SrYPt2P2 (P-3m1)

The starting structure is a guess, made by putting other elements into a structure that a learned potential had relaxed, and scaling its cell.

Method
r2SCAN: meta-GGA DFT (our DFT code), gave the structure
PBEsol: plane-wave DFT (our DFT code), relaxed for itself
PET-OMAD-S: machine-learned potential, relaxed for itself

Computing times, on virtual CPUs of a shared AMD EPYC server
Method | k-points | One run
r2SCAN (our DFT code) | 11×11×5 | 41 s on 1 CPU
r2SCAN (VASP) | 11×11×5 | not given
PBEsol (our DFT code) | 11×11×5 | 30 s on 1 CPU
r2SCAN+SOC (our DFT code) | 11×11×5 | 89 s on 1 CPU
OFR2 (VASP) | 11×11×5 | not given
HSE06 (our DFT code) | 10×10×5 | 47 s on 8 CPUs
HISS (our DFT code) | 10×10×5 | 36 s on 8 CPUs
PET-OMAD-S | n/a | under 1 s on 1 CPU
One run is the wall time to compute the 6-atom cell from scratch, at fixed geometry with those k-points, plus any analysis of its bands, orbitals and charges, which differs between methods.

The formation energy's elemental references include orthorhombic P. The density of states is a broadened average over interpolated bands, and can be 20% or more from the value at the Fermi level itself.

Properties
Property | r2SCAN | PBEsol | PET-OMAD-S
Formation energy (eV/atom) | −1.405 | −1.280 | −1.277
Volume per atom (Å³) | 20.49 | 19.99 | 20.01
Bulk modulus (GPa) | n/a | 112 | 101
Density of states at E_F (states/eV per atom) | 0.19 | 0.23 | n/a
Shear modulus (GPa) | n/a | 48 | 43
Debye temperature from elasticity (K) | n/a | 289 | 272
Highest phonon at Γ (cm⁻¹) | n/a | 325 | 330

It has no band gap in r2SCAN. It has none in HSE06 or HISS either.

Stability
At 0 K, PBEsol finds no imaginary vibration at the zone centre.

Structure
data_SrYPt2P2
_symmetry_space_group_name_H-M 'P-3m1'
_symmetry_Int_Tables_number 164
_cell_length_a 4.115
_cell_length_b 4.115
_cell_length_c 8.382
_cell_angle_alpha 90
_cell_angle_beta 90
_cell_angle_gamma 120
loop_
_atom_site_label
_atom_site_fract_x
_atom_site_fract_y
_atom_site_fract_z
P1 0.6667 0.3333 0.2647
Sr1 0 0 0
Y1 0 0 0.5
Pt1 0.3333 0.6667 0.2719